Relaxed structures from a DFT study of the step SiH2Cl* → SiH* + HCl(g) (at two bonded surface atoms (Ge-SiH2Cl and Ge-H)) on otherwise H-covered Si(110)

They can include metastable forms, forms that only their symmetry keeps from distorting, and reference structures, such as a clean host or a free molecule. Many lattices were held, and may come from another functional. Learned potentials proposed many of the starting structures, and made any amorphous part.

A slab (1 Cl, 2 Ge, 25 H and 59 Si atoms), relaxed in r2SCAN+rVV10 with the first 24 atoms held:
87
Lattice="11.5311 0 0 0 10.8716 0 0 0 22" pbc="T T F"
H 0 0.499 4.75
H 3.844 0.499 4.75
H 7.687 0.499 4.75
H 1.922 3.578 4.75
H 5.766 3.578 4.75
H 9.609 3.578 4.75
H 0 5.934 4.75
H 3.844 5.934 4.75
H 7.687 5.934 4.75
H 1.922 9.014 4.75
H 5.766 9.014 4.75
H 9.609 9.014 4.75
Si 0 1.359 5.967
Si 3.844 1.359 5.967
Si 7.687 1.359 5.967
Si 1.922 2.718 5.967
Si 5.766 2.718 5.967
Si 9.609 2.718 5.967
Si 0 6.795 5.967
Si 3.844 6.795 5.967
Si 7.687 6.795 5.967
Si 1.922 8.154 5.967
Si 5.766 8.154 5.967
Si 9.609 8.154 5.967
Si 0 0 7.877
Si 3.845 0.001 7.879
Si 7.685 0.001 7.879
Si 1.923 4.077 7.878
Si 5.765 4.074 7.886
Si 9.608 4.075 7.878
Si 3.845 5.433 7.876
Si 7.687 5.431 7.874
Si 11.529 5.43 7.875
Si 1.922 9.515 7.877
Si 5.765 9.514 7.879
Si 9.608 9.517 7.875
Si 0.003 1.364 9.79
Si 3.846 1.357 9.801
Si 7.685 1.361 9.798
Si 1.925 2.717 9.796
Si 5.766 2.722 9.816
Si 9.609 2.717 9.796
Si 3.843 6.796 9.789
Si 7.691 6.796 9.785
Si 11.526 6.791 9.788
Si 1.915 8.145 9.786
Si 5.768 8.149 9.793
Si 9.61 8.156 9.787
Si 0.004 0.007 11.706
Si 7.685 0 11.713
Si 1.918 4.079 11.712
Si 5.768 4.105 11.728
Si 9.608 4.073 11.715
Si 3.837 5.441 11.709
Si 7.697 5.446 11.706
Si 11.527 5.436 11.709
Si 1.913 9.5 11.701
Si 5.772 9.497 11.718
Si 9.615 9.526 11.697
Si 3.841 10.836 11.695
Ge 3.817 1.332 13.64
Si 7.716 1.344 13.637
Si 11.525 1.367 13.621
Si 1.892 2.724 13.626
Si 9.61 2.708 13.627
Si 0 6.806 13.615
Si 3.84 6.806 13.616
Si 7.721 6.82 13.608
Si 1.919 8.146 13.617
Si 5.776 8.13 13.634
Si 9.627 8.17 13.605
Ge 5.791 2.739 13.693
H 0.001 0.493 14.832
H 7.723 0.456 14.835
H 1.888 3.6 14.836
H 9.608 3.58 14.84
H 3.81 5.914 14.818
H 7.79 5.945 14.813
H 11.515 5.938 14.831
H 1.917 9.022 14.827
H 5.771 9.007 14.843
H 9.625 9.038 14.821
H 3.813 0.446 14.903
Si 5.594 3.747 15.851
H 6.036 5.152 15.978
H 4.188 3.632 16.307
Cl 6.751 2.62 17.137

A slab (1 Cl, 2 Ge, 25 H and 59 Si atoms), relaxed in rev-vdW-DF2 with the first 24 atoms held:
87
Lattice="11.5311 0 0 0 10.8716 0 0 0 22" pbc="T T F"
H 0 0.499 4.75
H 3.844 0.499 4.75
H 7.687 0.499 4.75
H 1.922 3.578 4.75
H 5.766 3.578 4.75
H 9.609 3.578 4.75
H 0 5.934 4.75
H 3.844 5.934 4.75
H 7.687 5.934 4.75
H 1.922 9.014 4.75
H 5.766 9.014 4.75
H 9.609 9.014 4.75
Si 0 1.359 5.967
Si 3.844 1.359 5.967
Si 7.687 1.359 5.967
Si 1.922 2.718 5.967
Si 5.766 2.718 5.967
Si 9.609 2.718 5.967
Si 0 6.795 5.967
Si 3.844 6.795 5.967
Si 7.687 6.795 5.967
Si 1.922 8.154 5.967
Si 5.766 8.154 5.967
Si 9.609 8.154 5.967
Si 0 0.003 7.89
Si 3.845 0.004 7.892
Si 7.685 0.005 7.893
Si 1.923 4.074 7.891
Si 5.765 4.071 7.899
Si 9.607 4.072 7.891
Si 3.845 5.436 7.889
Si 7.687 5.434 7.888
Si 11.529 5.432 7.887
Si 1.922 9.512 7.89
Si 5.765 9.511 7.893
Si 9.608 9.515 7.888
Si 0.002 1.363 9.815
Si 3.846 1.355 9.826
Si 7.684 1.36 9.824
Si 1.924 2.72 9.821
Si 5.765 2.725 9.843
Si 9.608 2.719 9.821
Si 3.841 6.794 9.813
Si 7.691 6.793 9.81
Si 11.524 6.787 9.812
Si 1.913 8.146 9.81
Si 5.768 8.151 9.818
Si 9.61 8.158 9.812
Si 0.003 0.012 11.742
Si 1.916 4.076 11.75
Si 3.835 5.447 11.747
Si 11.525 5.44 11.746
Si 7.697 5.451 11.745
Si 1.91 9.495 11.737
Si 9.614 9.523 11.733
Si 3.838 10.836 11.729
Si 7.684 0.004 11.75
Si 5.766 4.104 11.767
Si 9.607 4.069 11.754
Si 5.771 9.493 11.755
Ge 3.805 1.322 13.696
Si 7.713 1.337 13.693
Si 11.518 1.362 13.675
Si 1.883 2.731 13.682
Si 9.605 2.713 13.684
Si -0.001 6.802 13.671
Si 3.84 6.805 13.67
Si 7.722 6.819 13.663
Si 5.776 8.138 13.69
Si 1.918 8.152 13.674
Si 9.628 8.178 13.66
Ge 5.784 2.742 13.752
H 7.723 0.428 14.893
H 11.528 0.468 14.889
H 1.881 3.624 14.895
H 9.604 3.604 14.9
H 3.809 5.896 14.875
H 7.793 5.926 14.871
H 11.515 5.914 14.89
H 1.916 9.048 14.885
H 5.771 9.034 14.902
H 9.627 9.065 14.878
H 3.8 0.415 14.96
Si 5.592 3.765 15.919
H 6.048 5.177 16.051
H 4.179 3.646 16.394
Cl 6.769 2.623 17.204

A slab (1 Cl, 2 Ge, 25 H and 59 Si atoms), relaxed in PBEsol with the first 24 atoms held:
87
Lattice="11.5311 0 0 0 10.8716 0 0 0 22" pbc="T T F"
H 0 0.499 4.75
H 3.844 0.499 4.75
H 7.687 0.499 4.75
H 1.922 3.578 4.75
H 5.766 3.578 4.75
H 9.609 3.578 4.75
H 0 5.934 4.75
H 3.844 5.934 4.75
H 7.687 5.934 4.75
H 1.922 9.014 4.75
H 5.766 9.014 4.75
H 9.609 9.014 4.75
Si 0 1.359 5.967
Si 3.844 1.359 5.967
Si 7.687 1.359 5.967
Si 1.922 2.718 5.967
Si 5.766 2.718 5.967
Si 9.609 2.718 5.967
Si 0 6.795 5.967
Si 3.844 6.795 5.967
Si 7.687 6.795 5.967
Si 1.922 8.154 5.967
Si 5.766 8.154 5.967
Si 9.609 8.154 5.967
Si 0.001 0 7.878
Si 3.845 0.001 7.879
Si 7.685 0.002 7.881
Si 1.923 4.077 7.879
Si 5.765 4.073 7.887
Si 9.608 4.074 7.879
Si 3.845 5.433 7.877
Si 7.687 5.431 7.875
Si 11.529 5.43 7.875
Si 1.922 9.514 7.878
Si 5.766 9.513 7.88
Si 9.608 9.517 7.876
Si 0.003 1.363 9.792
Si 3.846 1.356 9.801
Si 7.685 1.36 9.801
Si 1.925 2.717 9.797
Si 5.766 2.722 9.818
Si 9.609 2.716 9.798
Si 3.843 6.796 9.79
Si 7.691 6.795 9.787
Si 11.524 6.791 9.789
Si 1.914 8.144 9.787
Si 5.768 8.149 9.794
Si 9.609 8.157 9.79
Si 0.005 0.007 11.709
Si 7.684 0.002 11.719
Si 1.917 4.079 11.713
Si 5.766 4.103 11.731
Si 9.608 4.073 11.717
Si 3.837 5.442 11.71
Si 7.696 5.446 11.71
Si 11.526 5.437 11.711
Si 1.912 9.496 11.705
Si 5.771 9.497 11.719
Si 9.614 9.525 11.702
Si 3.838 10.835 11.694
Ge 3.808 1.328 13.641
Si 7.71 1.348 13.644
Si 11.521 1.367 13.624
Si 1.888 2.724 13.628
Si 9.608 2.709 13.63
Si 0.001 6.804 13.62
Si 3.846 6.801 13.62
Si 7.719 6.82 13.613
Si 1.923 8.142 13.624
Si 5.777 8.132 13.634
Si 9.628 8.169 13.611
Ge 5.78 2.738 13.696
H 11.529 0.483 14.847
H 3.829 5.896 14.833
H 7.776 5.936 14.832
H 11.517 5.925 14.846
H 1.921 9.029 14.843
H 9.626 9.047 14.837
H 3.802 0.434 14.905
H 7.719 0.456 14.857
H 1.892 3.607 14.851
H 9.609 3.591 14.853
H 5.77 9.018 14.854
Si 5.578 3.766 15.845
H 6.061 5.175 15.964
H 4.15 3.682 16.292
Cl 6.697 2.626 17.163

A slab (2 Ge, 24 H and 59 Si atoms), relaxed in r2SCAN+rVV10 with the first 24 atoms held:
85
Lattice="11.5311 0 0 0 10.8716 0 0 0 21" pbc="T T F"
H 0 0.499 4.75
H 3.844 0.499 4.75
H 7.687 0.499 4.75
H 1.922 3.578 4.75
H 5.766 3.578 4.75
H 9.609 3.578 4.75
H 0 5.934 4.75
H 3.844 5.934 4.75
H 7.687 5.934 4.75
H 1.922 9.014 4.75
H 5.766 9.014 4.75
H 9.609 9.014 4.75
Si 0 1.359 5.967
Si 3.844 1.359 5.967
Si 7.687 1.359 5.967
Si 1.922 2.718 5.967
Si 5.766 2.718 5.967
Si 9.609 2.718 5.967
Si 0 6.795 5.967
Si 3.844 6.795 5.967
Si 7.687 6.795 5.967
Si 1.922 8.154 5.967
Si 5.766 8.154 5.967
Si 9.609 8.154 5.967
Si 7.689 0 7.882
Si 1.92 4.078 7.879
Si 5.765 4.074 7.879
Si 9.611 4.071 7.882
Si 3.845 5.432 7.87
Si 7.689 5.431 7.876
Si 11.526 5.436 7.88
Si 1.92 9.515 7.88
Si 5.767 9.517 7.877
Si 9.61 9.517 7.875
Si 0.001 10.87 7.876
Si 3.843 10.87 7.879
Si 0.012 1.344 9.801
Si 3.844 1.345 9.805
Si 7.69 1.356 9.805
Si 1.925 2.708 9.79
Si 5.769 2.704 9.79
Si 9.618 2.706 9.8
Si 3.843 6.812 9.77
Si 7.691 6.803 9.782
Si 11.517 6.805 9.793
Si 1.912 8.149 9.795
Si 5.773 8.162 9.796
Si 9.598 8.176 9.801
Si 3.853 5.401 11.641
Si 1.91 4.069 11.702
Si 5.778 4.081 11.684
Si 9.611 4.076 11.708
Si 7.695 5.441 11.69
Si 11.53 5.436 11.7
Si 1.937 9.464 11.743
Si 5.774 9.523 11.719
Si 9.593 9.549 11.72
Si 3.835 10.847 11.722
Si 0.012 10.85 11.724
Si 7.666 0.058 11.769
Si 3.931 6.754 13.531
Ge 3.818 1.379 13.648
Si 11.497 1.363 13.615
Si 1.859 2.722 13.621
Si 9.599 2.732 13.632
Si 0.003 6.779 13.625
Si 7.746 6.802 13.601
Si 5.818 8.132 13.614
Si 9.643 8.167 13.608
Si 7.632 1.475 13.679
Si 1.963 8.058 13.666
Ge 5.698 2.912 13.768
H 11.511 0.503 14.837
H 1.807 3.614 14.815
H 9.663 3.621 14.831
H 4.189 5.75 14.75
H 7.778 5.935 14.813
H 11.478 5.901 14.833
H 5.749 8.967 14.85
H 9.63 9.016 14.838
H 3.811 0.488 14.907
H 7.642 0.587 14.882
H 2.011 8.921 14.883
Si 5.269 4.532 15.597
H 3.949 3.83 15.888

A slab (2 Ge, 24 H and 59 Si atoms), relaxed in rev-vdW-DF2 with the first 24 atoms held:
85
Lattice="11.5311 0 0 0 10.8716 0 0 0 21" pbc="T T F"
H 0 0.499 4.75
H 3.844 0.499 4.75
H 7.687 0.499 4.75
H 1.922 3.578 4.75
H 5.766 3.578 4.75
H 9.609 3.578 4.75
H 0 5.934 4.75
H 3.844 5.934 4.75
H 7.687 5.934 4.75
H 1.922 9.014 4.75
H 5.766 9.014 4.75
H 9.609 9.014 4.75
Si 0 1.359 5.967
Si 3.844 1.359 5.967
Si 7.687 1.359 5.967
Si 1.922 2.718 5.967
Si 5.766 2.718 5.967
Si 9.609 2.718 5.967
Si 0 6.795 5.967
Si 3.844 6.795 5.967
Si 7.687 6.795 5.967
Si 1.922 8.154 5.967
Si 5.766 8.154 5.967
Si 9.609 8.154 5.967
Si 0 0.002 7.889
Si 3.843 0.003 7.893
Si 7.689 0.004 7.895
Si 1.92 4.075 7.893
Si 5.765 4.07 7.893
Si 9.611 4.067 7.895
Si 3.845 5.434 7.884
Si 7.688 5.433 7.889
Si 11.525 5.439 7.893
Si 1.921 9.512 7.893
Si 5.766 9.514 7.89
Si 9.609 9.514 7.888
Si 0.012 1.342 9.826
Si 3.844 1.344 9.832
Si 7.69 1.354 9.83
Si 1.925 2.712 9.817
Si 5.769 2.708 9.819
Si 9.618 2.708 9.826
Si 3.842 6.81 9.795
Si 7.69 6.8 9.806
Si 11.515 6.804 9.818
Si 1.911 8.151 9.821
Si 5.773 8.164 9.821
Si 9.597 8.178 9.826
Si 1.908 4.066 11.742
Si 5.778 4.075 11.73
Si 9.609 4.073 11.747
Si 3.852 5.403 11.679
Si 7.693 5.446 11.728
Si 11.528 5.441 11.738
Si 7.667 0.064 11.807
Si 1.936 9.461 11.779
Si 5.775 9.523 11.753
Si 9.592 9.546 11.757
Si 0.012 10.854 11.76
Si 3.833 10.851 11.76
Si 3.93 6.761 13.579
Ge 3.815 1.373 13.71
Si 11.495 1.356 13.669
Si 7.63 1.469 13.737
Si 1.854 2.727 13.678
Si 9.598 2.735 13.687
Si 0.003 6.774 13.682
Si 7.746 6.8 13.655
Si 1.96 8.068 13.722
Si 5.821 8.144 13.665
Si 9.644 8.173 13.664
Ge 5.697 2.922 13.842
H 4.18 5.749 14.806
H 11.51 0.476 14.894
H 7.647 0.557 14.939
H 1.799 3.639 14.874
H 9.665 3.644 14.888
H 7.771 5.916 14.87
H 11.479 5.878 14.892
H 2.009 8.95 14.941
H 5.751 8.997 14.905
H 9.63 9.042 14.897
H 3.799 0.458 14.97
Si 5.269 4.551 15.693
H 3.933 3.84 15.974

A slab (2 Ge, 24 H and 59 Si atoms), relaxed in PBEsol with the first 24 atoms held:
85
Lattice="11.5311 0 0 0 10.8716 0 0 0 21" pbc="T T F"
H 0 0.499 4.75
H 3.844 0.499 4.75
H 7.687 0.499 4.75
H 1.922 3.578 4.75
H 5.766 3.578 4.75
H 9.609 3.578 4.75
H 0 5.934 4.75
H 3.844 5.934 4.75
H 7.687 5.934 4.75
H 1.922 9.014 4.75
H 5.766 9.014 4.75
H 9.609 9.014 4.75
Si 0 1.359 5.967
Si 3.844 1.359 5.967
Si 7.687 1.359 5.967
Si 1.922 2.718 5.967
Si 5.766 2.718 5.967
Si 9.609 2.718 5.967
Si 0 6.795 5.967
Si 3.844 6.795 5.967
Si 7.687 6.795 5.967
Si 1.922 8.154 5.967
Si 5.766 8.154 5.967
Si 9.609 8.154 5.967
Si 0.001 -0.001 7.877
Si 3.843 -0.001 7.88
Si 7.691 0 7.882
Si 1.919 4.078 7.881
Si 5.766 4.074 7.879
Si 9.611 4.069 7.883
Si 3.845 5.432 7.871
Si 7.689 5.431 7.877
Si 11.525 5.438 7.881
Si 1.92 9.515 7.88
Si 5.767 9.517 7.877
Si 9.61 9.516 7.876
Si 0.012 1.341 9.805
Si 3.843 1.344 9.807
Si 7.693 1.353 9.806
Si 1.925 2.708 9.793
Si 5.771 2.7 9.788
Si 9.619 2.705 9.802
Si 3.843 6.815 9.769
Si 7.692 6.803 9.784
Si 11.515 6.807 9.795
Si 1.911 8.151 9.797
Si 5.774 8.164 9.798
Si 9.597 8.179 9.806
Si 3.854 5.395 11.634
Si 1.909 4.067 11.707
Si 5.779 4.075 11.682
Si 9.61 4.076 11.71
Si 7.693 5.44 11.691
Si 11.529 5.437 11.701
Si 1.938 9.463 11.747
Si 5.774 9.529 11.718
Si 9.588 9.548 11.73
Si 0.012 10.849 11.731
Si 3.833 10.851 11.728
Si 7.665 0.066 11.777
Si 3.936 6.756 13.518
Si 11.497 1.365 13.621
Si 1.86 2.724 13.63
Si 9.599 2.734 13.635
Si 0.004 6.774 13.629
Si 7.74 6.795 13.607
Si 5.821 8.137 13.611
Si 9.641 8.159 13.618
Ge 3.818 1.383 13.655
Si 7.622 1.49 13.683
Si 1.965 8.053 13.666
Ge 5.688 2.93 13.778
H 1.819 3.623 14.839
H 9.668 3.637 14.841
H 4.181 5.751 14.762
H 7.731 5.918 14.833
H 11.484 5.884 14.845
H 3.81 0.482 14.916
H 11.507 0.496 14.854
H 7.634 0.592 14.896
H 2.021 8.923 14.896
H 5.745 8.977 14.86
H 9.629 9.015 14.86
Si 5.274 4.57 15.584
H 3.925 3.867 15.852
